Relaxed surfaces of La9C56 (C2/m)

Miller indices refer to the conventional cell with roughly a = 9.9 Å, b = 4.3 Å, c = 34.9 Å, beta = 104.5°. A slab's termination, or an adsorbate's site, needn't be the most stable one. Unless it was free, the lattice is the bulk crystal's, which may come from another functional.

A (31-6) slab (280 C and 45 La atoms), relaxed in r2SCAN+rVV10 with the first 121 atoms held:
325
Lattice="8.1531 0 0 1.4983 34.8076 0 0 0 28.1862" pbc="T T F"
C 8.022 6.165 11.808
C 6.345 14.88 11.8
C 0.636 7.378 11.93
C 4.772 23.501 11.899
C 3.073 32.236 11.855
La 7.529 32.843 11.914
C 7.216 15.998 12.028
C 5.538 24.713 12.02
C 3.832 33.45 11.973
C 3.854 1.076 12.206
C 2.158 9.805 12.167
C 7.051 27.149 12.246
La 0.158 1.698 12.268
C 4.612 2.29 12.32
C 2.911 11.027 12.278
C 8.771 18.4 12.306
C 1.354 19.633 12.398
C 7.805 28.371 12.356
C 6.12 4.733 12.537
C 4.421 13.47 12.497
La 2.421 5.311 12.586
C 5.209 14.663 12.643
C 2.866 22.071 12.62
C 9.323 30.801 12.588
C 6.88 5.947 12.656
C 3.633 23.283 12.743
C 1.93 32.018 12.703
C 8.412 8.371 12.902
C 3.449 34.448 12.936
La 4.714 9.017 12.969
C 1.014 9.587 13.015
C 6.859 16.973 13.023
C 5.159 25.709 12.984
C 2.712 0.858 13.053
La 3.179 17.679 13.133
C 5.911 26.931 13.092
C 2.508 12.043 13.215
La 6.956 12.545 13.237
C 7.627 18.181 13.154
C 4.224 3.293 13.277
C 3.276 13.251 13.347
C 7.423 29.366 13.317
C 4.977 4.515 13.386
C 0.968 20.637 13.355
La 5.421 21.207 13.401
C 8.184 30.583 13.433
C 1.724 21.853 13.468
C 6.502 6.94 13.626
C 7.27 8.153 13.749
C 4.926 15.561 13.727
C 3.255 24.277 13.714
C 1.55 33.014 13.666
La 7.714 24.913 13.783
C 4.015 25.49 13.832
C 2.31 34.231 13.782
C 5.714 16.754 13.872
C 2.33 1.853 14.014
C 0.628 10.59 13.972
C 5.523 27.934 14.049
C 3.084 3.075 14.124
C 1.364 11.824 14.064
C 7.225 19.197 14.091
La 1.824 28.526 14.102
C 7.978 20.419 14.203
C 6.281 29.148 14.164
C 4.597 5.51 14.349
C 2.92 14.225 14.341
C 1.347 22.846 14.44
C 7.801 31.581 14.396
C 5.364 6.723 14.471
La 4.104 32.188 14.455
C 8.56 32.795 14.514
C 3.791 15.344 14.569
C 2.113 24.059 14.561
C 0.429 0.421 14.747
C 6.886 9.15 14.708
La 4.886 1.043 14.809
C 7.639 10.372 14.819
C 5.346 17.745 14.847
C 3.626 26.494 14.787
C 1.187 1.635 14.861
C 6.082 18.979 14.939
C 4.38 27.716 14.897
C 0.996 12.815 15.038
C 2.695 4.079 15.078
La 7.149 4.656 15.127
C 5.898 30.146 15.129
C 3.455 5.292 15.197
C 1.784 14.008 15.184
C 7.594 21.416 15.161
C 6.658 31.363 15.244
C 8.361 22.628 15.284
C 4.987 7.716 15.443
La 1.289 8.362 15.51
C 1.734 25.054 15.525
C 8.177 33.794 15.477
C 7.44 0.203 15.594
C 5.742 8.932 15.556
C 3.434 16.318 15.564
C 2.486 26.276 15.633
La 7.907 17.024 15.674
C 4.202 17.526 15.695
C 0.799 2.638 15.818
C 7.236 11.388 15.756
La 3.531 11.89 15.778
C 1.552 3.86 15.927
C 8.004 12.596 15.888
C 5.696 19.982 15.896
La 1.996 20.552 15.942
C 3.998 28.711 15.858
C 6.452 21.198 16.009
C 4.759 29.928 15.974
C 3.077 6.286 16.167
C 6.278 32.359 16.207
C 3.844 7.498 16.29
C 1.501 14.906 16.268
C 7.983 23.622 16.255
La 4.289 24.258 16.324
C 7.038 33.576 16.323
C 2.289 16.099 16.413
C 8.743 24.836 16.373
C 1.56 2.072 8.248
C 7.398 9.501 8.204
C 8.042 10.746 8.227
La 2.283 10.607 8.255
C 5.8 18.081 8.323
La 8.867 19.183 8.343
C 6.477 19.318 8.366
C 1.121 0.791 8.519
C 1.518 13.099 8.504
C 8.083 21.69 8.576
La 6.647 26.158 8.564
C 6.055 9.384 8.747
C 2.322 14.281 8.658
La 5.038 14.818 8.706
C 8.862 22.897 8.713
La 3.237 23.17 8.697
C 4.271 26.673 8.687
C 3.314 4.363 8.796
C 4.448 18.025 8.837
C 5.002 27.883 8.761
La 8.78 29.712 8.841
La 6.597 5.972 8.869
C 5.444 8.098 8.904
C 7.479 11.901 8.873
C 3.752 16.783 8.857
C 2.154 25.397 8.853
C 1.054 3.195 8.952
C 4.097 5.515 8.999
C 8.295 13.096 9.005
C 5.911 20.487 8.993
C 2.866 26.643 8.95
C 6.521 30.395 8.997
C 7.917 0.595 9.091
C 6.727 21.682 9.116
C 4.363 29.118 9.112
C 7.278 31.578 9.124
C 8.725 34.142 9.073
C 1.91 4.351 9.17
C 5.115 30.361 9.222
La 2.763 33.243 9.173
C 1.72 15.443 9.327
La 3.532 1.965 9.44
C 8.306 24.031 9.44
C 3.479 6.697 9.538
C 5.484 10.532 9.469
C 2.501 16.65 9.503
C 6.647 32.808 9.469
C 7.388 34.053 9.54
C 4.187 7.966 9.553
C 6.23 11.767 9.575
C 3.908 19.155 9.59
C 9.069 25.273 9.566
C 7.305 1.759 9.688
C 8.012 3.003 9.744
C 4.665 20.377 9.699
C 2.366 27.76 9.735
C 3.124 28.982 9.848
C 7.811 14.157 9.866
C 1.414 5.405 10.007
C 8.619 15.338 10.041
C 6.232 22.752 9.966
C 2.188 6.601 10.147
C 7.039 23.941 10.144
C 4.64 31.428 10.083
C 5.396 32.658 10.19
C 3.627 9.069 10.293
C 5.427 0.279 10.436
C 4.362 10.31 10.357
C 2.03 17.701 10.374
C 8.597 26.328 10.443
C 6.152 1.526 10.517
C 2.788 18.923 10.473
C 9.306 27.589 10.506
C 5.867 12.746 10.589
C 7.616 3.984 10.709
La 7.846 9.772 10.695
C 4.298 21.361 10.7
C 2.679 30.038 10.735
C 0.239 5.194 10.829
C 6.685 13.926 10.762
La 6.293 18.413 10.84
C 5.099 22.549 10.848
C 3.487 31.219 10.919
C 1.75 7.622 11.063
C 2.479 8.857 11.139
La 1.943 13.351 11.063
C 8.309 16.247 11.124
La 8.575 21.95 11.138
C 6.664 24.93 11.141
C 4.972 33.678 11.111
C 0.905 17.471 11.242
C 4.271 0.055 11.273
C 3.962 11.311 11.325
C 7.422 26.15 11.263
C 4.727 12.531 11.448
La 2.954 25.658 11.371
C 5.734 2.536 11.451
C 6.474 3.759 11.549
C 2.416 19.909 11.463
C 8.917 28.604 11.466
La 5.351 29.149 11.504
C 3.173 21.132 11.576
C 1.522 29.824 11.58
C 5.385 9.918 16.533
C 7.137 1.144 16.641
C 6.108 11.154 16.612
C 2.133 27.255 16.639
C 7.557 13.645 16.749
C 3.837 18.507 16.672
La 6.454 27.911 16.706
C 2.887 28.478 16.748
C 7.891 2.371 16.757
C 4.574 19.735 16.766
C 6.038 22.216 16.943
La 8.863 31.426 16.855
C 1.236 4.815 16.959
C 1.955 6.057 17.028
C 8.445 14.728 17.031
C 4.389 30.925 16.959
La 1.741 0.321 17.079
C 6.842 23.395 17.116
C 5.152 32.141 17.085
C 3.458 8.5 17.243
C 8.328 25.855 17.306
La 4.037 3.882 17.382
C 4.23 9.714 17.356
C 1.919 17.065 17.401
C 6.715 34.532 17.374
C 6.015 0.918 17.518
C 5.657 12.202 17.485
C 6.349 13.468 17.5
C 2.695 18.282 17.514
C 9.129 27.042 17.483
C 7.503 3.372 17.73
C 4.156 20.746 17.698
C 2.501 29.49 17.713
C 8.231 4.62 17.79
C 4.881 21.994 17.78
C 3.217 30.747 17.783
C 1.512 7.097 17.928
C 8.037 15.723 17.996
C 6.422 24.414 18.041
C 2.273 8.305 18.057
C 7.176 25.646 18.144
C 4.774 33.134 18.075
C 8.874 16.865 18.208
C 3.823 10.727 18.297
C 4.521 11.984 18.345
C 5.582 34.321 18.254
C 5.903 14.491 18.377
C 8.682 28.099 18.368
C 5.655 1.905 18.524
C 7.655 5.739 18.499
C 8.357 7.017 18.505
C 6.711 15.689 18.539
C 2.298 19.269 18.473
C 3.006 20.512 18.53
C 1.289 29.32 18.485
C 6.39 3.15 18.624
C 4.425 23.022 18.686
C 2.744 31.804 18.659
C 1.745 9.407 18.826
La 8.248 11.93 18.786
La 6.792 20.327 18.778
C 5.17 24.266 18.759
C 3.508 33.046 18.78
C 7.728 8.219 18.995
C 2.607 10.565 19.047
C 3.946 13.137 19.011
C 4.652 14.367 19.028
C 8.387 17.927 19.041
C 6.696 26.717 18.997
C 3.595 0.579 19.107
C 6.388 5.605 19.134
C 2.399 21.675 19.137
La 9.058 23.834 19.061
C 4.535 25.496 19.098
C 7.444 27.962 19.103
C 4.416 1.766 19.233
La 5.256 7.758 19.169
C 8.486 9.402 19.166
C 6.144 16.845 19.172
C 3.094 22.932 19.164
C 5.29 26.682 19.218
C 5.803 4.31 19.324
C 1.105 19.077 19.268
C 8.945 30.436 19.273
C 6.983 17.95 19.421
La 3.033 27.368 19.37
C 1.505 31.682 19.371
La 3.579 16.437 19.466
C 6.805 29.197 19.458
C 7.539 30.405 19.536
La 8.589 33.926 19.527
C 2.954 34.185 19.504
C 2.235 0.582 19.64
C 2.63 12.985 19.597
C 1.045 21.481 19.712
La 5.168 30.93 19.666
La 1.5 3.142 19.842
C 2.143 11.709 19.772
C 3.851 2.918 19.87
C 4.463 4.174 19.868
C 8.758 20.197 19.977
